Relaxed point defects in Cd7ZnTe8 (F-43m)

Each is one defect in a periodic cell, named by the atoms that it adds and removes. Nearby atoms may have rearranged, and its site needn't be the most stable one. Unless it was free, the lattice is the bulk crystal's, which may come from another functional.

Sn in place of one Te atom (Cd28SnTe31Zn4, charge +2), relaxed in r2SCAN+rVV10:
64
Lattice="0 12.9239 0 -12.9239 0 0 0 0 12.9239" pbc="T T T"
Cd -6.395 6.531 0.022
Cd -3.191 3.212 0.099
Zn -0.068 6.429 0.063
Cd -9.716 9.738 0.095
Cd -1.041 11.898 0.092
Zn -6.495 12.858 0.065
Cd -9.606 3.318 0.153
Te -1.546 1.468 1.517
Te -11.466 11.376 1.513
Te -8.037 1.511 1.594
Te -4.859 4.836 1.648
Te -11.411 4.893 1.591
Te -1.547 8.021 1.59
Te -8.089 8.071 1.645
Te -4.9 11.379 1.589
Cd -9.828 0.005 3.183
Cd -3.251 0.084 3.241
Cd -12.913 3.105 3.187
Cd -3.249 6.49 3.245
Cd -12.84 9.668 3.24
Cd -6.434 9.679 3.244
Cd -6.49 3.228 3.26
Cd -9.693 6.437 3.257
Te -1.601 4.789 4.795
Te -8.136 11.325 4.793
Te -4.887 1.606 4.923
Te -8.009 4.917 4.945
Te -11.317 8.034 4.923
Te -1.549 11.374 4.865
Te -11.389 1.536 4.973
Te -4.936 7.988 4.952
Cd -3.333 3.367 6.424
Cd -9.549 9.585 6.421
Cd -3.212 9.711 6.361
Zn -0.039 12.882 6.394
Cd -9.682 3.243 6.454
Zn -6.47 6.448 6.502
Cd -0.043 6.389 6.474
Cd -6.531 12.877 6.474
Te -1.516 1.6 8.048
Te -11.316 11.401 8.039
Te -8.083 1.627 8.109
Te -11.298 4.838 8.112
Te -4.924 4.946 8.095
Te -7.973 7.995 8.095
Te -1.691 8.047 8.067
Te -4.874 11.231 8.07
Cd -3.673 0.367 9.404
Cd -12.556 9.251 9.398
Cd -6.459 3.244 9.736
Cd -9.685 6.469 9.735
Cd -3.241 6.454 9.799
Cd -6.469 9.679 9.8
Cd -9.625 0.124 9.851
Cd -12.795 3.295 9.858
Sn -0.357 12.557 10.166
Te -8.062 4.867 11.355
Te -1.569 4.889 11.432
Te -4.722 8.199 11.405
Te -8.032 11.356 11.432
Te -4.964 1.572 11.497
Te -11.356 7.963 11.496
Te -11.479 1.439 11.56
Cd -3.032 9.891 12.917

Sn in place of one Te atom (Cd28SnTe31Zn4, charge +4), relaxed in r2SCAN+rVV10:
64
Lattice="0 12.9239 0 -12.9239 0 0 0 0 12.9239" pbc="T T T"
Zn -6.541 0.013 0.037
Cd -9.642 3.282 0.036
Zn -12.913 6.384 0.038
Cd -6.543 6.381 0.183
Cd -12.539 0.384 0.353
Cd -3.602 9.323 0.521
Te -8.006 1.575 1.581
Te -11.35 4.918 1.58
Te -1.476 7.986 1.584
Te -4.94 11.448 1.583
Te -1.647 1.654 1.655
Te -4.786 4.852 1.652
Te -8.073 8.14 1.65
Te -11.268 11.28 1.659
Cd -6.465 3.254 3.249
Cd -9.67 6.459 3.247
Cd -9.655 0.036 3.266
Cd -12.89 3.267 3.262
Cd -3.199 6.496 3.271
Cd -6.429 9.725 3.271
Cd -0.017 9.727 3.259
Cd -3.198 12.906 3.259
Te -4.773 1.656 4.849
Te -11.267 8.151 4.848
Te -11.352 1.574 4.919
Te -8.014 4.911 4.919
Te -1.599 4.882 4.882
Te -4.959 7.966 4.908
Te -8.042 11.325 4.883
Te -1.52 11.404 4.918
Cd -3.239 9.685 6.224
Cd -6.556 0.198 6.347
Cd -12.724 6.366 6.345
Zn -12.894 0.03 6.391
Cd -9.676 3.248 6.459
Cd -3.187 3.273 6.495
Zn -6.494 6.432 6.458
Cd -9.651 9.736 6.496
Te -1.461 1.575 7.988
Te -4.947 4.886 7.993
Te -8.038 7.978 7.996
Te -11.35 11.463 7.988
Te -8.064 1.651 8.137
Te -11.272 4.86 8.137
Te -1.697 8.079 8.084
Te -4.84 11.227 8.088
Cd -3.593 0.525 9.32
Cd -12.405 9.333 9.319
Cd -6.428 3.259 9.746
Cd -0.01 3.273 9.712
Cd -3.221 6.226 9.687
Cd -9.669 6.5 9.747
Cd -6.696 9.703 9.688
Cd -9.652 12.913 9.712
Sn -2.88 10.039 10.02
Te -4.828 8.095 11.215
Te -11.246 1.679 11.266
Te -8.035 4.893 11.326
Te -1.526 4.897 11.415
Te -8.027 11.398 11.415
Te -4.946 1.546 11.461
Te -11.383 7.982 11.461
Cd -3.22 3.251 12.906
Cd -9.675 9.706 12.905

Sn in place of one Te atom (Cd28SnTe31Zn4, charge +3, atomic moments summing to 0.5 μB), relaxed in r2SCAN+rVV10:
64
Lattice="0 12.9239 0 -12.9239 0 0 0 0 12.9239" pbc="T T T"
Cd -3.2 9.724 0.019
Cd -0.025 12.902 0.032
Te -8.108 1.459 1.467
Te -11.462 4.821 1.467
Te -1.523 8.034 1.535
Te -4.888 11.405 1.534
Te -4.816 4.892 1.605
Te -8.029 8.115 1.603
Te -1.643 1.592 1.659
Te -11.338 11.283 1.66
Cd -6.31 2.891 2.941
Cd -10.008 6.59 2.958
Cd -0.018 3.225 3.242
Cd -9.702 12.904 3.246
Cd -3.094 6.522 3.253
Cd -0.011 9.662 3.281
Cd -6.399 9.836 3.252
Cd -3.258 12.915 3.282
Sn -6.891 6.049 3.494
Te -11.47 1.455 4.872
Te -4.872 1.641 4.908
Te -1.608 4.837 4.862
Te -11.28 8.049 4.901
Te -8.088 11.314 4.865
Te -1.56 11.363 4.908
Te -4.859 8.067 4.954
Cd -3.172 3.226 6.487
Cd -0.024 6.456 6.472
Cd -9.704 9.749 6.486
Cd -6.473 12.899 6.475
Zn -0.052 12.873 6.491
Cd -3.133 9.793 6.574
Cd -10.107 2.82 6.815
Zn -6.05 6.877 6.965
Te -1.559 1.529 8.023
Te -11.396 11.365 8.023
Te -8.05 1.586 8.126
Te -11.342 4.875 8.127
Te -4.886 4.864 8.054
Te -8.062 8.04 8.055
Te -1.608 8.055 8.109
Te -4.87 11.318 8.111
Cd -3.232 0.019 9.711
Cd -6.47 3.249 9.737
Cd -0.056 3.217 9.72
Cd -3.209 6.433 9.717
Cd -9.675 6.453 9.737
Cd -12.906 9.692 9.71
Cd -6.49 9.714 9.719
Cd -9.706 12.868 9.718
Te -11.357 1.566 11.296
Te -8.097 4.827 11.344
Te -4.799 8.124 11.284
Te -1.613 11.311 11.305
Te -4.983 1.499 11.374
Te -1.6 4.881 11.405
Te -11.425 7.941 11.373
Te -8.043 11.323 11.404
Cd -3.182 3.06 12.809
Cd -6.43 6.496 12.772
Cd -9.871 9.746 12.807
Cd -9.743 3.184 12.87
Zn -0.067 6.432 12.911
Zn -6.493 12.857 12.91

Sn in place of one Te atom (Cd56SnTe63Zn8, charge -2), relaxed in r2SCAN+rVV10:
128
Lattice="-12.9239 0 12.9239 0 12.9239 12.9239 -12.9239 12.9239 0" pbc="T T T"
Cd -12.924 12.926 0.005
Te -1.615 1.625 1.624
Te -4.846 4.849 1.613
Te -8.077 8.08 1.615
Te -11.303 11.313 1.622
Te -4.845 1.616 4.846
Te -1.597 4.849 4.845
Te -11.308 8.078 4.848
Te -8.075 11.326 4.846
Te -8.01 4.914 4.915
Te -4.914 8.011 4.907
Te -14.469 11.379 4.905
Te -11.393 14.455 4.942
Zn -12.93 12.924 6.442
Zn -6.46 6.468 6.465
Cd -9.689 9.709 6.475
Cd -16.139 16.159 6.472
Te -4.917 4.914 8.007
Te -8.015 8.011 8.011
Te -11.384 11.384 8.01
Te -14.474 14.47 8.012
Te -8.078 1.615 8.08
Te -11.311 4.848 8.078
Te -14.547 8.084 8.084
Te -1.62 8.077 8.075
Te -17.766 11.305 8.079
Te -4.855 11.311 8.071
Te -8.121 14.536 8.08
Te -11.328 17.74 8.09
Cd -9.69 6.47 9.71
Cd -12.899 9.688 9.685
Cd -6.471 9.693 9.699
Cd -16.156 12.939 9.686
Cd -9.671 12.901 9.691
Cd -19.373 16.157 9.708
Cd -12.946 16.167 9.696
Cd -16.155 19.373 9.698
Te -11.301 1.624 11.314
Te -8.078 4.846 11.325
Te -17.762 8.082 11.299
Te -4.856 8.07 11.314
Te -14.539 11.307 11.305
Te -1.619 11.308 11.312
Te -11.31 14.537 11.304
Te -8.078 17.77 11.289
Te -14.47 4.907 11.38
Te -11.385 8.012 11.376
Te -20.945 11.376 11.378
Te -8.001 11.38 11.375
Te -17.837 14.462 11.37
Te -4.923 14.473 11.373
Te -14.47 17.852 11.377
Te -11.381 20.929 11.377
Zn -12.927 6.441 12.922
Cd -16.157 9.686 12.941
Cd -9.677 9.693 12.896
Zn -19.407 12.921 12.917
Cd -12.919 12.925 12.922
Zn -6.457 12.919 12.921
Cd -16.148 16.159 12.893
Cd -9.688 16.157 12.924
Zn -12.933 19.396 12.926
Cd -16.162 22.61 12.946
Cd -22.617 16.153 12.996
Cd -19.387 19.384 12.986
Te -11.39 4.947 14.458
Te -14.472 8.015 14.464
Te -8.121 8.086 14.529
Te -11.313 11.307 14.532
Te -17.836 11.378 14.456
Te -4.925 11.377 14.472
Te -20.904 14.454 14.456
Te -14.539 14.534 14.535
Te -8.017 14.471 14.472
Te -17.756 17.727 14.519
Te -11.382 17.834 14.469
Te -14.478 20.929 14.479
Cd -16.211 19.391 16.146
Cd -19.371 22.559 16.144
Cd -12.946 22.615 16.146
Cd -16.153 25.819 16.143
Cd -16.137 6.471 16.156
Cd -19.37 9.709 16.156
Cd -12.947 9.694 16.167
Cd -16.146 12.888 16.166
Cd -9.689 12.917 16.16
Cd -22.617 12.989 16.155
Cd -6.476 16.149 16.15
Cd -25.775 16.152 16.153
Cd -19.513 16.23 16.247
Cd -12.923 16.155 16.162
Cd -9.697 19.365 16.15
Cd -22.53 19.243 16.253
Te -11.323 8.09 17.733
Te -17.753 14.518 17.729
Te -8.08 11.286 17.77
Te -11.379 14.467 17.834
Sn -20.907 17.846 17.848
Te -14.56 17.767 17.77
Te -14.468 11.375 17.851
Te -17.821 20.95 17.851
Cd -22.532 16.254 19.24
Zn -19.474 19.313 19.316
Cd -16.152 22.615 19.341
Cd -16.154 9.695 19.375
Zn -12.932 12.922 19.398
Cd -19.384 12.978 19.391
Cd -16.208 16.141 19.403
Cd -9.699 16.146 19.37
Cd -25.799 19.393 19.391
Cd -12.944 19.38 19.383
Cd -22.631 22.567 19.403
Cd -19.392 25.828 19.38
Te -11.379 11.378 20.929
Te -14.478 14.476 20.932
Te -17.83 17.855 20.943
Te -20.927 20.958 20.959
Cd -16.16 12.938 22.616
Cd -19.37 16.141 22.566
Cd -12.947 16.143 22.622
Cd -16.153 19.33 22.616
Cd -22.63 19.399 22.573
Cd -25.83 22.613 22.616
Cd -19.425 22.619 22.62
Cd -22.628 25.822 22.621
Cd -16.154 16.14 25.821
Cd -19.388 19.382 25.829
Cd -22.63 22.615 25.825

Sn in place of one Te atom (Cd56SnTe63Zn8), relaxed in r2SCAN+rVV10:
128
Lattice="-12.9239 0 12.9239 0 12.9239 12.9239 -12.9239 12.9239 0" pbc="T T T"
Cd -6.459 6.464 0.004
Te -1.596 1.615 1.607
Te -4.844 4.838 1.615
Te -8.087 8.082 1.617
Te -11.324 11.307 1.589
Cd -3.221 6.452 3.235
Cd -6.46 9.692 3.234
Cd -9.748 12.92 3.261
Te -4.837 1.604 4.843
Te -1.592 4.834 4.848
Te -11.318 8.085 4.846
Te -8.011 4.915 4.913
Te -4.907 8.014 4.899
Te -8.084 11.322 4.851
Te -14.449 11.397 4.911
Te -11.393 14.46 4.954
Zn -6.462 6.474 6.441
Cd -12.94 6.475 6.472
Cd -16.106 9.749 6.484
Cd -9.709 9.706 6.488
Zn -12.941 12.928 6.484
Cd -16.143 16.141 6.481
Cd -9.629 16.074 6.473
Te -4.92 4.915 7.98
Te -8.017 8.012 7.991
Te -1.539 8.063 7.972
Te -11.397 11.379 8.031
Te -4.847 11.377 7.963
Te -14.486 14.467 8.046
Te -8.076 1.615 8.071
Te -11.312 4.849 8.065
Te -14.545 8.086 8.112
Te -17.771 11.32 8.113
Te -11.308 17.686 8.127
Te -8.12 14.458 8.207
Cd -6.484 9.763 9.595
Cd -16.084 19.349 9.592
Cd -6.451 3.242 9.68
Cd -9.681 6.46 9.685
Cd -12.912 9.693 9.719
Cd -16.161 12.939 9.734
Cd -16.128 6.455 9.773
Cd -19.381 9.705 9.757
Cd -9.754 12.838 9.809
Cd -12.963 16.115 9.768
Te -4.766 8.152 11.142
Te -11.368 1.558 11.156
Te -8.068 4.852 11.308
Te -1.609 11.306 11.258
Te -8.081 17.767 11.322
Te -14.44 4.898 11.39
Te -11.366 8.005 11.37
Te -17.736 8.114 11.379
Te -14.545 11.311 11.353
Te -7.983 11.345 11.41
Te -20.954 11.393 11.377
Te -17.854 14.495 11.388
Te -11.361 14.501 11.408
Te -4.903 14.472 11.367
Te -14.494 17.852 11.389
Te -11.375 20.93 11.352
Cd -9.799 3.179 12.784
Cd -6.388 6.584 12.755
Zn -12.908 6.463 12.913
Cd -9.711 9.683 12.918
Cd -3.227 9.697 12.911
Zn -19.401 12.938 12.904
Zn -6.445 12.934 12.923
Cd -16.182 16.163 12.93
Zn -12.925 19.404 12.908
Cd -16.132 9.726 13.04
Cd -12.985 12.891 13.049
Cd -9.696 16.149 12.956
Te -11.372 4.868 14.402
Te -21.072 14.441 14.374
Te -14.479 20.942 14.449
Te -14.433 7.995 14.504
Te -8.005 8.092 14.469
Te -17.874 11.434 14.502
Te -4.902 11.378 14.452
Te -8.005 14.466 14.478
Te -17.781 17.897 14.474
Te -11.388 17.86 14.46
Te -11.304 11.269 14.599
Te -14.602 14.574 14.611
Cd -19.78 16.46 15.789
Cd -22.173 18.933 15.889
Cd -12.946 22.613 16.141
Cd -16.145 25.823 16.14
Cd -12.797 9.528 16.241
Cd -9.671 12.929 16.169
Cd -16.31 13.033 16.241
Cd -25.798 16.14 16.155
Cd -6.476 16.146 16.164
Cd -12.892 16.18 16.164
Cd -16.138 19.43 16.182
Cd -9.7 19.364 16.162
Cd -19.346 22.612 16.156
Te -11.001 7.764 17.642
Te -18.093 14.869 17.642
Te -14.477 11.374 17.741
Te -8.071 11.284 17.779
Te -11.375 14.471 17.826
Te -14.551 17.771 17.78
Te -17.767 21.009 17.861
Sn -20.88 17.847 18.18
Cd -16.126 9.705 19.327
Zn -12.957 12.897 19.326
Cd -19.426 13.046 19.337
Cd -25.72 19.333 19.342
Cd -9.696 16.146 19.365
Cd -16.261 16.174 19.362
Zn -19.294 19.463 19.418
Cd -22.605 22.503 19.351
Cd -19.38 25.835 19.39
Te -11.387 11.317 20.824
Te -14.538 14.464 20.832
Te -17.806 17.884 21.006
Te -20.898 20.957 20.995
Cd -9.702 12.827 22.522
Cd -13.013 16.145 22.523
Cd -16.163 12.934 22.588
Cd -19.374 16.157 22.613
Cd -22.617 19.373 22.599
Cd -25.821 22.604 22.583
Cd -12.926 12.928 25.811
Cd -16.147 16.144 25.83
Cd -22.624 22.607 25.82

Sn in place of one Te atom (Cd56SnTe63Zn8, charge -1, atomic moments summing to 0.5 μB), relaxed in r2SCAN+rVV10:
128
Lattice="-12.9239 0 12.9239 0 12.9239 12.9239 -12.9239 12.9239 0" pbc="T T T"
Te -1.606 1.624 1.621
Te -4.848 4.847 1.615
Te -8.079 8.076 1.618
Te -11.314 11.305 1.609
Cd -9.729 12.94 3.26
Te -4.846 1.614 4.846
Te -11.307 8.077 4.847
Te -1.6 4.845 4.853
Te -8.01 4.915 4.917
Te -4.912 8.01 4.902
Te -8.078 11.318 4.852
Te -14.465 11.385 4.906
Te -11.4 14.452 4.949
Zn -6.464 6.473 6.454
Cd -16.129 9.719 6.458
Cd -9.699 9.704 6.482
Zn -12.941 12.918 6.46
Cd -16.143 16.149 6.475
Te -4.922 4.912 7.992
Te -8.017 8.012 8.004
Te -1.584 8.063 8.037
Te -4.848 11.326 8.035
Te -11.396 11.371 8.016
Te -14.482 14.47 8.025
Te -8.078 1.614 8.077
Te -11.311 4.847 8.075
Te -14.547 8.077 8.098
Te -17.772 11.313 8.098
Te -11.289 17.697 8.059
Te -8.102 14.475 8.159
Cd -9.689 6.465 9.699
Cd -19.413 9.701 9.729
Cd -12.907 9.681 9.704
Cd -6.477 9.711 9.663
Cd -16.161 12.938 9.711
Cd -9.717 12.852 9.749
Cd -19.375 16.159 9.694
Cd -12.95 16.156 9.713
Cd -16.13 19.355 9.656
Te -4.819 8.094 11.249
Te -11.333 1.594 11.252
Te -8.077 4.845 11.318
Te -17.752 8.095 11.327
Te -14.544 11.305 11.321
Te -1.616 11.308 11.294
Te -11.331 14.528 11.337
Te -8.082 17.77 11.307
Te -14.462 4.899 11.387
Te -11.377 8.005 11.375
Te -20.951 11.389 11.387
Te -7.986 11.369 11.393
Te -17.847 14.482 11.387
Te -4.912 14.477 11.367
Te -14.484 17.847 11.396
Te -11.376 20.927 11.361
Cd -9.757 3.22 12.909
Zn -12.933 6.446 12.922
Cd -6.442 6.504 12.895
Cd -9.713 9.711 12.895
Zn -19.405 12.922 12.922
Zn -6.445 12.929 12.925
Cd -0.005 12.925 12.919
Cd -3.234 16.141 12.909
Cd -16.177 16.16 12.936
Cd -9.693 16.15 12.937
Zn -12.928 19.403 12.926
Cd -16.16 22.616 12.935
Cd -9.702 22.603 12.906
Cd -16.151 9.698 12.981
Cd -12.948 12.916 12.961
Te -11.395 4.924 14.441
Te -21.007 14.438 14.42
Te -14.464 8.011 14.483
Te -8.06 8.131 14.481
Te -17.853 11.398 14.48
Te -4.912 11.379 14.468
Te -8.011 14.471 14.474
Te -11.385 17.841 14.468
Te -14.481 20.937 14.472
Te -11.326 11.299 14.56
Te -14.57 14.543 14.57
Te -17.804 17.795 14.554
Cd -19.618 16.231 16.08
Cd -22.38 19.173 16.064
Cd -16.154 25.826 16.146
Cd -16.14 6.459 16.157
Cd -12.91 9.642 16.212
Cd -19.378 9.698 16.157
Cd -16.211 12.933 16.209
Cd -9.683 12.917 16.16
Cd -6.479 16.149 16.157
Cd -25.794 16.15 16.163
Cd -12.914 16.158 16.162
Cd -16.171 19.413 16.179
Cd -9.697 19.358 16.155
Cd -19.358 22.593 16.162
Cd -12.942 22.61 16.152
Te -11.212 7.98 17.679
Te -17.867 14.636 17.714
Te -8.081 11.29 17.78
Te -14.479 11.381 17.824
Te -11.376 14.469 17.831
Te -14.551 17.767 17.779
Te -17.799 20.98 17.863
Sn -20.931 17.892 17.97
Cd -22.48 16.104 19.298
Cd -16.148 9.685 19.362
Zn -12.943 12.92 19.374
Cd -19.397 12.986 19.378
Cd -9.698 16.145 19.368
Cd -16.223 16.163 19.403
Cd -25.761 19.375 19.366
Zn -19.409 19.387 19.363
Cd -12.939 19.389 19.391
Cd -22.635 22.541 19.381
Cd -19.386 25.831 19.387
Te -11.388 11.358 20.888
Te -14.504 14.473 20.897
Te -17.829 17.873 20.966
Te -20.924 20.967 20.977
Cd -16.162 12.931 22.607
Cd -12.974 16.144 22.586
Cd -19.371 16.154 22.591
Cd -22.63 19.374 22.578
Cd -25.831 22.611 22.604
Cd -22.629 25.792 22.582
Cd -16.146 19.34 22.65
Cd -19.383 19.386 25.835

Sn in place of one Te atom (Cd56SnTe63Zn8, charge +1, atomic moments summing to 0.5 μB), relaxed in r2SCAN+rVV10:
128
Lattice="-12.9239 0 12.9239 0 12.9239 12.9239 -12.9239 12.9239 0" pbc="T T T"
Cd -6.461 6.463 0.01
Te -1.635 1.6 1.607
Te -4.846 4.844 1.618
Te -8.084 8.08 1.621
Te -11.34 11.282 1.589
Cd -0.018 3.228 3.212
Cd -3.235 6.466 3.234
Cd -6.451 9.684 3.234
Cd -9.733 12.869 3.235
Te -4.84 1.613 4.845
Te -11.31 8.086 4.847
Te -1.612 4.847 4.85
Te -8.009 4.916 4.916
Te -4.91 8.015 4.909
Te -8.077 11.31 4.852
Te -14.458 11.394 4.909
Te -11.418 14.441 4.87
Zn -6.471 6.475 6.446
Cd -9.707 16.028 6.392
Cd -12.926 6.475 6.471
Cd -16.113 9.737 6.481
Cd -9.703 9.694 6.488
Cd -19.378 12.923 6.465
Zn -12.942 12.914 6.486
Cd -16.156 16.147 6.48
Te -4.923 4.921 7.984
Te -8.013 8.016 8.003
Te -1.589 8.073 8.048
Te -4.841 11.326 8.047
Te -11.376 11.395 8.016
Te -14.46 14.49 8.019
Te -11.225 17.77 8.03
Te -8.075 1.617 8.077
Te -11.309 4.852 8.073
Te -14.521 8.101 8.103
Te -17.749 11.343 8.103
Te -8.069 14.556 8.106
Cd -6.441 3.237 9.677
Cd -9.691 6.477 9.686
Cd -19.354 9.731 9.745
Cd -12.888 9.705 9.716
Cd -6.482 9.711 9.662
Cd -9.708 12.899 9.725
Cd -16.139 12.962 9.723
Cd -12.907 16.153 9.691
Cd -16.142 19.353 9.652
Cd -16.101 6.484 9.768
Te -11.343 1.584 11.233
Te -8.069 4.854 11.3
Te -4.817 8.099 11.257
Te -14.537 11.318 11.33
Te -1.616 11.302 11.292
Te -11.318 14.542 11.341
Te -8.074 17.769 11.32
Te -14.454 4.901 11.392
Te -11.36 8.016 11.382
Te -17.749 8.105 11.361
Te -20.949 11.388 11.379
Te -8 11.374 11.379
Te -17.841 14.501 11.393
Te -4.913 14.467 11.371
Te -14.476 17.842 11.373
Te -11.382 20.927 11.359
Cd -9.757 3.23 12.839
Zn -12.945 6.489 12.896
Cd -6.457 6.52 12.868
Cd -9.688 9.693 12.921
Zn -19.372 12.908 12.892
Zn -6.463 12.933 12.923
Cd -16.182 16.181 12.944
Zn -12.922 19.393 12.923
Cd -16.155 22.62 12.936
Cd -9.695 22.599 12.902
Cd -16.136 9.716 12.997
Cd -12.945 12.92 12.972
Cd -9.687 16.155 12.961
Te -11.438 4.878 14.397
Te -21.058 14.409 14.38
Te -14.456 8.009 14.496
Te -17.858 11.41 14.493
Te -4.925 11.366 14.459
Te -8.004 14.472 14.479
Te -11.378 17.856 14.465
Te -14.49 20.925 14.464
Te -8.062 8.078 14.552
Te -11.305 11.303 14.564
Te -14.567 14.572 14.574
Te -17.837 17.838 14.596
Cd -19.506 16.045 15.954
Cd -22.563 19.173 16.018
Cd -16.169 25.811 16.149
Cd -12.888 9.639 16.189
Cd -16.198 12.943 16.186
Cd -9.679 12.938 16.164
Cd -12.885 16.17 16.16
Cd -6.476 16.151 16.164
Cd -16.146 19.441 16.211
Cd -9.694 19.364 16.166
Cd -19.339 22.607 16.182
Cd -12.956 22.6 16.155
Te -11.178 7.971 17.735
Te -8.066 11.305 17.774
Te -14.472 11.379 17.817
Te -11.37 14.476 17.833
Te -17.87 14.67 17.77
Te -14.531 17.778 17.773
Te -17.799 20.979 17.898
Sn -20.876 18.01 17.968
Cd -16.148 9.691 19.358
Cd -19.399 12.943 19.382
Zn -12.929 12.93 19.358
Cd -16.161 16.204 19.427
Cd -9.69 16.154 19.372
Cd -25.816 19.38 19.363
Cd -22.584 22.592 19.405
Zn -19.316 19.402 19.493
Te -11.387 11.355 20.883
Te -14.497 14.463 20.897
Te -17.769 17.88 21.023
Te -20.892 20.979 20.993
Cd -16.156 12.936 22.613
Cd -9.698 12.872 22.57
Cd -19.341 16.181 22.631
Cd -12.971 16.156 22.573
Cd -22.583 19.415 22.629
Cd -25.825 22.618 22.604
Cd -12.933 12.927 25.833
Cd -16.164 16.15 25.831
